Relaxed structures: Na(110) on NaTaO3(120) (orthorhombic perovskite structure)

The metal film is strained to fit the substrate, and the learned potential PET-MAD placed it. DFT then relaxed the substrate's upper half and the film's two nearest planes, with the rest of the film rigid.

The interface (72 Na, 72 O and 24 Ta atoms), relaxed in r2SCAN+rVV10:
168
Lattice="0 -10.8696 0 13.4578 -5.4348 0 0 0 31.862" pbc="T T F"
O 5.953 -8.476 5.5
O 5.953 -3.041 5.5
O 12.716 -13.527 5.554
O 12.716 -8.092 5.554
Na 3.781 -8.226 6.118
Na 3.781 -2.792 6.118
Na 10.524 -13.541 6.199
Na 10.524 -8.106 6.199
O 3.587 -11.441 6.743
O 3.587 -6.007 6.743
O 10.336 -10.326 6.775
O 10.336 -4.891 6.775
O 8.191 -12.22 6.869
O 8.191 -6.785 6.869
Ta 6.858 -13.55 6.979
Ta 0.262 -8.108 7.012
Ta 6.858 -8.115 6.979
Ta 0.262 -2.673 7.012
O 1.773 -9.252 7.057
O 1.773 -3.817 7.057
O 0.773 -6.357 7.476
O 0.773 -0.923 7.476
O 7.652 -9.653 7.7
O 7.652 -4.218 7.7
Ta 2.504 -10.9 8.044
Ta 9.204 -10.899 8.034
Ta 2.504 -5.465 8.044
Ta 9.204 -5.464 8.034
Na 12.231 -10.854 8.257
O 5.58 -7.69 8.258
Na 12.231 -5.42 8.257
O 5.58 -2.256 8.258
O 12.582 -14.026 8.396
O 12.582 -8.591 8.396
Na 5.71 -10.842 8.475
Na 5.71 -5.407 8.475
O 10.265 -12.407 8.657
O 10.265 -6.972 8.657
O 3.756 -9.712 8.953
O 3.756 -4.277 8.953
O 3.012 -6.991 9.247
O 3.012 -1.557 9.247
O 10.068 -9.651 9.373
O 10.068 -4.216 9.373
O 7.855 -11.33 9.793
O 7.855 -5.895 9.793
O 1.217 -10.447 9.888
O 1.217 -5.012 9.888
Ta 11.182 -13.587 9.986
Na 1.124 -8.166 10.043
Ta 4.419 -8.152 9.982
Ta 11.182 -8.152 9.986
Na 1.124 -2.732 10.043
Ta 4.419 -2.717 9.982
Na 8.068 -13.656 10.107
Na 8.068 -8.221 10.107
O 12.371 -12.011 10.298
O 12.371 -6.576 10.298
O 5.993 -9.293 10.545
O 5.993 -3.858 10.545
O 5.299 -12.009 10.807
O 5.31 -6.578 10.824
O 12.346 -14.754 11.046
O 12.338 -9.342 11.041
Na 3.227 -10.931 11.222
Na 3.222 -5.491 11.215
Ta 6.859 -10.882 11.297
Ta 0.103 -10.843 11.311
Na 10.17 -5.451 11.293
Ta 0.104 -5.428 11.334
Ta 6.884 -5.429 11.314
O 10.074 -13.203 11.447
Na 10.225 -10.864 11.427
O 10.089 -7.751 11.472
O 3.476 -8.605 11.568
O 3.467 -3.142 11.573
O 1.214 -6.968 11.989
O 1.16 -1.523 11.999
O 8.256 -9.712 12.135
O 8.27 -4.271 12.175
O 7.524 -12.42 12.382
O 7.545 -6.963 12.388
O 1.137 -4.246 12.629
O 1.111 -9.716 12.659
Na 5.56 -8.101 12.811
Na 5.552 -2.643 12.777
Na 12.489 -8.149 12.985
O 12.224 -5.834 13.014
Na 12.504 -13.56 13.06
O 12.371 -11.307 13.085
O 5.761 -10.399 13.083
O 5.759 -4.914 13.102
Ta 8.899 -13.506 13.204
Ta 2.14 -8.177 13.216
Ta 8.767 -8.196 13.25
Ta 2.121 -2.71 13.214
O 3.528 -12.1 13.52
O 3.533 -6.672 13.546
O 9.787 -11.905 13.887
O 10.573 -14.539 14.019
O 10.438 -9.093 13.962
O 9.593 -6.526 14.184
Ta 4.513 -10.789 14.37
Ta 11.075 -5.433 14.405
Ta 4.495 -5.324 14.37
Ta 11.279 -10.68 14.497
O 3.416 -9.258 14.48
Na 7.638 -5.286 14.547
O 3.378 -3.815 14.483
Na 7.683 -10.927 14.567
O 7.62 -8.573 14.609
Na 0.982 -5.476 14.601
Na 0.837 -10.89 14.698
O 1.102 -7.775 14.668
O 1.103 -2.28 14.69
O 7.934 -13.843 14.754
O 12.611 -10.068 15.627
O 5.538 -11.467 15.732
O 5.532 -5.864 15.779
O 12.136 -5.758 15.866
Na 9.901 -13.307 16.162
Na 12.88 -7.954 16.404
Na 2.443 -8.279 16.548
Na 6.658 -7.798 16.538
Na 2.675 -2.669 16.488
Na 6.624 -13.42 16.586
Na 12.767 -11.413 17.454
Na 12.756 -15.369 17.644
Na 9.482 -9.979 17.647
Na 4.974 -10.896 17.833
Na 9.665 -6.066 17.776
Na 4.689 -5.429 17.839
Na 2.189 -10.709 19.963
Na 1.206 -3.848 19.984
Na 10.224 -14.44 20.231
Na 7.757 -11.944 20.259
Na 4.512 -2.606 20.323
Na 5.688 -8.974 20.397
Na 12.286 -6.697 20.448
Na 6.982 -5.135 20.374
Na 8.975 -8.012 20.528
Na 0.072 -7.938 20.471
Na 3.216 -6.655 20.49
Na 11.315 -10.625 20.613
Na 12.947 -15.397 23.363
Na 10.704 -12.68 23.363
Na 5.096 -11.321 23.363
Na 8.461 -9.962 23.363
Na 2.854 -8.604 23.363
Na 11.825 -8.604 23.363
Na 6.218 -7.245 23.363
Na 0.611 -5.886 23.363
Na 9.582 -5.886 23.363
Na 3.975 -4.528 23.363
Na 7.339 -3.169 23.363
Na 1.732 -1.81 23.363
Na 10.143 -14.718 26.34
Na 7.9 -12 26.34
Na 2.293 -10.642 26.34
Na 11.265 -10.642 26.34
Na 5.657 -9.283 26.34
Na 0.05 -7.924 26.34
Na 9.022 -7.924 26.34
Na 3.414 -6.566 26.34
Na 12.386 -6.566 26.34
Na 6.779 -5.207 26.34
Na 1.171 -3.848 26.34
Na 4.536 -2.49 26.34

The substrate's slab alone (24 Na, 72 O and 24 Ta atoms), relaxed in r2SCAN+rVV10:
120
Lattice="0 -10.8696 0 13.4578 -5.4348 0 0 0 31.862" pbc="T T F"
O 5.953 -8.476 5.5
O 5.953 -3.041 5.5
O 12.716 -13.527 5.554
O 12.716 -8.092 5.554
Na 3.781 -8.226 6.118
Na 3.781 -2.792 6.118
Na 10.524 -13.541 6.199
Na 10.524 -8.106 6.199
O 3.587 -11.441 6.743
O 3.587 -6.007 6.743
O 10.336 -10.326 6.775
O 10.336 -4.891 6.775
O 8.191 -12.22 6.869
O 8.191 -6.785 6.869
Ta 6.858 -13.55 6.979
Ta 0.262 -8.108 7.012
Ta 6.858 -8.115 6.979
Ta 0.262 -2.673 7.012
O 1.773 -9.252 7.057
O 1.773 -3.817 7.057
O 0.773 -6.357 7.476
O 0.773 -0.923 7.476
O 7.652 -9.653 7.7
O 7.652 -4.218 7.7
Ta 2.504 -10.9 8.044
Ta 9.204 -10.899 8.034
Ta 2.504 -5.465 8.044
Ta 9.204 -5.464 8.034
Na 12.231 -10.854 8.257
O 5.58 -7.69 8.258
Na 12.231 -5.42 8.257
O 5.58 -2.256 8.258
O 12.582 -14.026 8.396
O 12.582 -8.591 8.396
Na 5.71 -10.842 8.475
Na 5.71 -5.407 8.475
O 10.265 -12.407 8.657
O 10.265 -6.972 8.657
O 3.756 -9.712 8.953
O 3.756 -4.277 8.953
O 3.012 -6.991 9.247
O 3.012 -1.557 9.247
O 10.068 -9.651 9.373
O 10.068 -4.216 9.373
O 7.855 -11.33 9.793
O 7.855 -5.895 9.793
O 1.217 -10.447 9.888
O 1.217 -5.012 9.888
Ta 11.182 -13.587 9.986
Na 1.124 -8.166 10.043
Ta 4.419 -8.152 9.982
Ta 11.182 -8.152 9.986
Na 1.124 -2.732 10.043
Ta 4.419 -2.717 9.982
Na 8.068 -13.656 10.107
Na 8.068 -8.221 10.107
O 12.371 -12.011 10.298
O 12.371 -6.576 10.298
O 5.993 -9.293 10.545
O 5.993 -3.858 10.545
O 5.308 -12.019 10.798
O 5.307 -6.583 10.797
O 12.354 -14.75 11.018
O 12.354 -9.314 11.019
Na 3.23 -10.945 11.224
Na 3.229 -5.511 11.223
Ta 0.117 -10.87 11.332
Ta 6.883 -10.867 11.336
Na 10.186 -10.877 11.279
Ta 0.117 -5.436 11.331
Ta 6.884 -5.433 11.337
Na 10.185 -5.441 11.28
O 10.086 -13.157 11.429
O 10.085 -7.721 11.427
O 3.446 -8.616 11.523
O 3.445 -3.18 11.524
O 1.212 -6.944 11.937
O 1.213 -1.51 11.937
O 8.292 -9.707 12.065
O 8.292 -4.272 12.069
O 7.548 -12.422 12.377
O 7.541 -6.993 12.372
O 1.044 -9.698 12.662
O 1.042 -4.267 12.665
Na 5.57 -8.104 12.844
Na 5.577 -2.669 12.848
O 12.176 -11.312 12.928
O 12.185 -5.873 12.934
Na 12.514 -13.578 13.051
O 5.733 -10.394 13.061
Na 12.514 -8.14 13.054
O 5.738 -4.959 13.066
Ta 8.793 -13.619 13.281
Ta 2.087 -8.172 13.283
Ta 8.792 -8.187 13.274
Ta 2.087 -2.738 13.282
O 3.592 -12.293 13.571
O 3.598 -6.86 13.563
O 10.525 -14.516 13.84
O 10.523 -9.085 13.83
O 9.53 -11.981 14.283
Ta 4.439 -10.802 14.327
Ta 11.038 -10.829 14.311
O 9.528 -6.543 14.261
Ta 4.439 -5.369 14.326
Ta 11.036 -5.395 14.312
O 3.156 -9.424 14.458
O 0.945 -7.614 14.536
O 3.151 -3.994 14.455
O 0.94 -2.189 14.537
O 7.718 -8.735 14.577
O 7.706 -3.298 14.573
Na 0.75 -10.848 15.123
Na 0.761 -5.382 15.089
Na 7.506 -10.963 15.179
Na 7.499 -5.527 15.167
O 5.331 -11.223 15.795
O 12.049 -10.783 15.765
O 5.323 -5.792 15.797
O 12.026 -5.37 15.775

The strained film alone (48 Na atoms), relaxed in r2SCAN+rVV10:
48
Lattice="0 -10.8696 0 13.4578 -5.4348 0 0 0 31.862" pbc="T T F"
Na 10.522 -12.973 17.305
Na 2.1 -1.749 17.279
Na 8.853 -9.91 17.423
Na 2.87 -8.6 17.386
Na 12.135 -8.387 17.37
Na 6.309 -7.352 17.37
Na 0.345 -6.019 17.43
Na 7.116 -3.314 17.366
Na 13.035 -15.497 17.484
Na 5.397 -11.136 17.475
Na 9.601 -5.903 17.5
Na 3.811 -4.797 17.506
Na 11.29 -10.677 20.222
Na 7.901 -11.996 20.297
Na 2.332 -10.669 20.314
Na 6.737 -5.281 20.333
Na 1.192 -3.816 20.279
Na 4.569 -2.511 20.313
Na 10.106 -14.717 20.388
Na 5.675 -9.239 20.408
Na 0.025 -7.984 20.398
Na 9.052 -7.943 20.404
Na 3.344 -6.632 20.422
Na 12.378 -6.556 20.431
Na 12.947 -15.397 23.363
Na 10.704 -12.68 23.363
Na 5.096 -11.321 23.363
Na 8.461 -9.962 23.363
Na 2.854 -8.604 23.363
Na 11.825 -8.604 23.363
Na 6.218 -7.245 23.363
Na 0.611 -5.886 23.363
Na 9.582 -5.886 23.363
Na 3.975 -4.528 23.363
Na 7.339 -3.169 23.363
Na 1.732 -1.81 23.363
Na 10.143 -14.718 26.34
Na 7.9 -12 26.34
Na 2.293 -10.642 26.34
Na 11.265 -10.642 26.34
Na 5.657 -9.283 26.34
Na 0.05 -7.924 26.34
Na 9.022 -7.924 26.34
Na 3.414 -6.566 26.34
Na 12.386 -6.566 26.34
Na 6.779 -5.207 26.34
Na 1.171 -3.848 26.34
Na 4.536 -2.49 26.34

The substrate's slab alone (24 Na, 72 O and 24 Ta atoms), relaxed in r2SCAN+rVV10:
120
Lattice="0 -10.8696 0 13.4578 -5.4348 0 0 0 31.862" pbc="T T F"
O 5.953 -8.476 5.5
O 5.953 -3.041 5.5
O 12.716 -13.527 5.554
O 12.716 -8.092 5.554
Na 3.781 -8.226 6.118
Na 3.781 -2.792 6.118
Na 10.524 -13.541 6.199
Na 10.524 -8.106 6.199
O 3.587 -11.441 6.743
O 3.587 -6.007 6.743
O 10.336 -10.326 6.775
O 10.336 -4.891 6.775
O 8.191 -12.22 6.869
O 8.191 -6.785 6.869
Ta 6.858 -13.55 6.979
Ta 0.262 -8.108 7.012
Ta 6.858 -8.115 6.979
Ta 0.262 -2.673 7.012
O 1.773 -9.252 7.057
O 1.773 -3.817 7.057
O 0.773 -6.357 7.476
O 0.773 -0.923 7.476
O 7.652 -9.653 7.7
O 7.652 -4.218 7.7
Ta 2.504 -10.9 8.044
Ta 9.204 -10.899 8.034
Ta 2.504 -5.465 8.044
Ta 9.204 -5.464 8.034
Na 12.231 -10.854 8.257
O 5.58 -7.69 8.258
Na 12.231 -5.42 8.257
O 5.58 -2.256 8.258
O 12.582 -14.026 8.396
O 12.582 -8.591 8.396
Na 5.71 -10.842 8.475
Na 5.71 -5.407 8.475
O 10.265 -12.407 8.657
O 10.265 -6.972 8.657
O 3.756 -9.712 8.953
O 3.756 -4.277 8.953
O 3.012 -6.991 9.247
O 3.012 -1.557 9.247
O 10.068 -9.651 9.373
O 10.068 -4.216 9.373
O 7.855 -11.33 9.793
O 7.855 -5.895 9.793
O 1.217 -10.447 9.888
O 1.217 -5.012 9.888
Ta 11.182 -13.587 9.986
Na 1.124 -8.166 10.043
Ta 4.419 -8.152 9.982
Ta 11.182 -8.152 9.986
Na 1.124 -2.732 10.043
Ta 4.419 -2.717 9.982
Na 8.068 -13.656 10.107
Na 8.068 -8.221 10.107
O 12.371 -12.011 10.298
O 12.371 -6.576 10.298
O 5.993 -9.293 10.545
O 5.993 -3.858 10.545
O 5.307 -12.02 10.798
O 5.307 -6.585 10.798
O 12.347 -14.755 11.015
O 12.347 -9.32 11.015
Na 3.234 -10.939 11.214
Na 3.234 -5.504 11.214
Ta 0.118 -10.871 11.332
Ta 6.884 -10.869 11.337
Na 10.187 -10.876 11.279
Ta 0.118 -5.436 11.332
Ta 6.884 -5.434 11.337
Na 10.187 -5.441 11.279
O 10.085 -13.157 11.429
O 10.085 -7.722 11.429
O 3.444 -8.615 11.523
O 3.444 -3.18 11.523
O 1.233 -6.931 11.944
O 1.233 -1.496 11.944
O 8.289 -9.706 12.07
O 8.289 -4.271 12.07
O 7.548 -12.423 12.374
O 7.548 -6.988 12.374
O 1.026 -9.678 12.65
O 1.026 -4.243 12.65
Na 5.59 -8.119 12.836
Na 5.59 -2.684 12.836
O 12.187 -11.316 12.932
O 12.187 -5.881 12.932
Na 12.524 -13.579 13.052
O 5.72 -10.401 13.06
Na 12.524 -8.144 13.052
O 5.72 -4.966 13.06
Ta 8.8 -13.618 13.275
Ta 2.095 -8.178 13.284
Ta 8.8 -8.183 13.275
Ta 2.095 -2.743 13.284
O 3.641 -6.924 13.612
O 3.641 -1.49 13.612
O 10.531 -14.517 13.837
O 10.531 -9.082 13.837
O 9.536 -11.974 14.266
Ta 4.441 -10.826 14.335
Ta 11.045 -10.829 14.311
O 9.536 -6.539 14.266
Ta 4.441 -5.391 14.335
Ta 11.045 -5.394 14.311
O 3.109 -9.494 14.447
O 3.109 -4.059 14.447
O 0.964 -7.61 14.545
O 0.964 -2.176 14.545
O 7.721 -8.725 14.579
O 7.721 -3.29 14.579
Na 0.773 -10.833 15.134
Na 0.773 -5.399 15.134
Na 7.518 -10.944 15.19
Na 7.518 -5.509 15.19
O 5.344 -11.19 15.812
O 12.044 -10.804 15.772
O 5.344 -5.755 15.812
O 12.044 -5.369 15.772

The strained film alone (48 Na atoms), relaxed in r2SCAN+rVV10:
48
Lattice="0 -10.8696 0 13.4578 -5.4348 0 0 0 31.862" pbc="T T F"
Na 12.334 -15.722 17.982
Na 10.091 -13.004 17.982
Na 4.483 -11.646 17.982
Na 13.455 -11.646 17.982
Na 7.848 -10.287 17.982
Na 2.24 -8.928 17.982
Na 11.212 -8.928 17.982
Na 5.605 -7.57 17.982
Na 8.969 -6.211 17.982
Na 3.362 -4.852 17.982
Na 6.726 -3.494 17.982
Na 1.119 -2.135 17.982
Na 12.894 -13.684 20.959
Na 7.287 -12.325 20.959
Na 1.679 -10.966 20.959
Na 10.651 -10.966 20.959
Na 5.044 -9.608 20.959
Na 8.408 -8.249 20.959
Na 2.801 -6.89 20.959
Na 11.773 -6.89 20.959
Na 6.165 -5.532 20.959
Na 0.558 -4.173 20.959
Na 9.53 -4.173 20.959
Na 3.922 -2.814 20.959
Na 12.334 -15.722 23.935
Na 10.091 -13.004 23.935
Na 4.483 -11.646 23.935
Na 13.455 -11.646 23.935
Na 7.848 -10.287 23.935
Na 2.24 -8.928 23.935
Na 11.212 -8.928 23.935
Na 5.605 -7.57 23.935
Na 8.969 -6.211 23.935
Na 3.362 -4.852 23.935
Na 6.726 -3.494 23.935
Na 1.119 -2.135 23.935
Na 12.894 -13.684 26.912
Na 7.287 -12.325 26.912
Na 1.679 -10.966 26.912
Na 10.651 -10.966 26.912
Na 5.044 -9.608 26.912
Na 8.408 -8.249 26.912
Na 2.801 -6.89 26.912
Na 11.773 -6.89 26.912
Na 6.165 -5.532 26.912
Na 0.558 -4.173 26.912
Na 9.53 -4.173 26.912
Na 3.922 -2.814 26.912
